Relaxed point defects in MnCo4Fe3 (R-3m)

Each is one defect in a periodic cell, named by the atoms that it adds and removes. Nearby atoms may have rearranged, and its site needn't be the most stable one. Unless it was free, the lattice is the bulk crystal's, which may come from another functional.

One Mn vacancy (Co32Fe24Mn7, net moment 149 μB), relaxed in r2SCAN:
63
Lattice="5.0461 8.7402 0 5.0461 -8.7402 0 0 5.8268 -8.4691" pbc="T T T"
Co 3.774 8.006 -8.462
Co 6.318 8.006 -8.462
Co 5.046 10.209 -8.462
Fe 2.536 -0.002 -6.35
Co 5.046 0.002 -6.358
Fe 7.556 -0.002 -6.35
Fe 1.267 2.197 -6.35
Fe 3.79 2.188 -6.356
Fe 6.302 2.188 -6.356
Fe 8.826 2.197 -6.35
Co 2.525 4.369 -6.358
Fe 5.046 4.364 -6.356
Co 7.567 4.369 -6.358
Fe 1.242 6.544 -6.443
Fe 3.777 6.545 -6.35
Fe 6.315 6.545 -6.35
Fe 8.85 6.544 -6.443
Fe 5.046 13.132 -6.443
Co 5.046 8.74 -6.331
Co 5.046 -1.462 -4.283
Co 1.257 5.101 -4.283
Co 8.835 5.101 -4.283
Mn 2.523 -1.457 -4.235
Co 1.257 0.726 -4.186
Co 3.786 0.731 -4.235
Co 6.306 0.731 -4.235
Co 8.835 0.726 -4.186
Mn 0 2.913 -4.235
Co 2.527 2.913 -4.235
Mn 5.046 2.913 -4.235
Co 7.566 2.913 -4.235
Co 3.786 5.095 -4.235
Co 6.306 5.095 -4.235
Mn 2.523 7.283 -4.235
Co 5.046 7.289 -4.186
Co 5.046 -2.913 -2.138
Fe 3.777 -0.718 -2.119
Fe 6.315 -0.718 -2.119
Co 2.525 1.458 -2.111
Fe 5.046 1.463 -2.113
Co 7.567 1.458 -2.111
Fe 1.267 3.63 -2.119
Fe 3.79 3.639 -2.113
Fe 6.302 3.639 -2.113
Fe 8.826 3.63 -2.119
Fe 2.536 5.828 -2.119
Co 5.046 5.824 -2.111
Fe 7.556 5.828 -2.119
Fe 5.046 -7.306 -2.026
Fe 1.242 -0.717 -2.026
Fe 8.85 -0.717 -2.026
Co 3.811 -6.601 0
Mn 2.523 -4.37 0
Co 5.046 -4.382 -0.007
Co 3.774 -2.179 -0.007
Co 6.318 -2.179 -0.007
Co 1.235 -2.139 0
Co 2.47 0 0
Mn 5.046 0 0
Co 7.623 0 0
Co 1.235 2.139 0
Mn 2.523 4.37 0
Co 3.811 6.601 0

One Fe vacancy (Co32Fe23Mn8, net moment 149.6 μB), relaxed in r2SCAN:
63
Lattice="5.0461 8.7402 0 5.0461 -8.7402 0 0 5.8268 -8.4691" pbc="T T T"
Mn 5.063 -2.815 -8.462
Co 3.773 -0.662 -8.456
Mn 5.029 5.925 -8.462
Co 6.319 8.079 -8.456
Co 6.274 3.759 -8.432
Co 8.864 3.759 -8.432
Co 7.569 5.878 -8.429
Fe 2.523 0 -6.352
Co 5.017 0 -6.352
Fe 6.309 2.145 -6.371
Fe 1.262 2.214 -6.368
Fe 3.784 2.214 -6.368
Fe 0 4.37 -6.352
Co 2.523 4.413 -6.401
Fe 5.046 4.37 -6.352
Fe 2.523 8.74 -6.352
Co 5.075 8.74 -6.352
Fe 3.784 10.885 -6.371
Fe 6.309 -2.145 -6.333
Co 7.569 4.328 -6.303
Fe 6.309 6.526 -6.335
Fe 8.83 6.526 -6.335
Fe 3.784 6.596 -6.333
Co 2.523 2.862 -4.275
Co 1.228 4.981 -4.271
Co 3.818 4.981 -4.271
Co 5.056 -1.537 -4.222
Co 6.319 0.595 -4.205
Co 3.773 0.662 -4.248
Mn 5.063 2.815 -4.242
Co 7.569 2.815 -4.215
Co 6.312 5.026 -4.21
Co 8.827 5.026 -4.21
Co 5.036 7.204 -4.222
Mn 7.569 7.224 -4.234
Co 3.773 9.335 -4.205
Co 6.319 9.402 -4.248
Mn 5.029 11.555 -4.242
Mn 2.523 7.075 -4.12
Fe 6.328 -5.009 -2.178
Fe 3.764 3.731 -2.178
Fe 3.797 -5.099 -2.102
Fe 2.523 -2.913 -2.117
Co 5.09 -2.913 -2.117
Fe 6.328 -0.818 -2.057
Fe 3.797 -0.727 -2.133
Co 7.569 1.407 -2.09
Fe 0 1.457 -2.117
Co 2.523 1.507 -2.144
Fe 5.046 1.457 -2.117
Fe 6.296 3.641 -2.102
Co 5.003 5.827 -2.117
Fe 3.764 7.922 -2.057
Fe 6.296 8.013 -2.133
Mn 7.569 -4.162 -0.115
Co 6.319 -6.422 -0.03
Mn 2.523 -4.311 0
Co 5.056 -4.29 -0.013
Co 1.266 -2.113 -0.024
Co 3.78 -2.113 -0.024
Co 2.523 0.099 -0.019
Co 3.773 2.319 -0.03
Co 5.036 4.45 -0.013

One Co vacancy (Co31Fe24Mn8, net moment 150.5 μB), relaxed in r2SCAN:
63
Lattice="5.0461 8.7402 0 5.0461 -8.7402 0 0 5.8268 -8.4691" pbc="T T T"
Co 6.401 -0.592 -8.42
Mn 7.569 1.683 -8.433
Co 6.192 3.799 -8.432
Co 3.692 8.148 -8.42
Co 3.9 12.539 -8.432
Fe 6.258 6.378 -6.455
Fe 8.88 6.378 -6.455
Fe 3.734 2.089 -6.353
Fe 0.124 4.321 -6.389
Fe 4.922 4.321 -6.389
Co 2.523 4.4 -6.406
Fe 7.569 8.542 -6.436
Fe 6.358 10.829 -6.353
Fe 6.328 -2.099 -6.254
Co 5.018 -0.027 -6.337
Fe 7.569 0.131 -6.279
Fe 6.257 2.211 -6.333
Co 7.569 4.275 -6.343
Fe 3.764 6.641 -6.254
Co 5.074 8.713 -6.337
Fe 3.836 10.952 -6.333
Co 1.297 0.693 -4.252
Co 3.749 0.693 -4.252
Co 6.268 5.06 -4.286
Co 8.871 5.06 -4.286
Mn 7.569 7.182 -4.344
Co 5.046 -1.457 -4.235
Co 6.268 0.767 -4.183
Co 8.871 0.767 -4.183
Mn 0.057 2.913 -4.235
Co 2.523 2.913 -4.235
Mn 4.989 2.913 -4.235
Co 7.569 2.913 -4.235
Co 1.297 5.134 -4.217
Co 3.749 5.134 -4.217
Co 5.046 7.283 -4.235
Mn 7.569 -1.355 -4.125
Fe 3.764 -0.814 -2.215
Fe 7.569 5.696 -2.19
Fe 6.328 7.926 -2.215
Fe 3.836 -5.125 -2.136
Fe 6.358 -5.002 -2.116
Co 5.074 -2.886 -2.132
Co 2.523 1.427 -2.063
Fe 0.124 1.505 -2.08
Fe 4.922 1.505 -2.08
Co 7.569 1.552 -2.126
Fe 6.257 3.615 -2.136
Fe 3.734 3.738 -2.116
Co 5.018 5.854 -2.132
Fe 7.569 -2.716 -2.033
Fe 6.258 -0.551 -2.014
Fe 8.88 -0.551 -2.014
Co 3.9 -6.712 -0.037
Co 5.046 -4.37 0
Co 3.692 -2.321 -0.049
Mn 0.465 0 0
Mn 4.582 0 0
Co 7.569 0 0
Co 6.192 2.028 -0.037
Mn 7.569 4.144 -0.036
Co 5.046 4.37 0
Co 6.401 6.419 -0.049
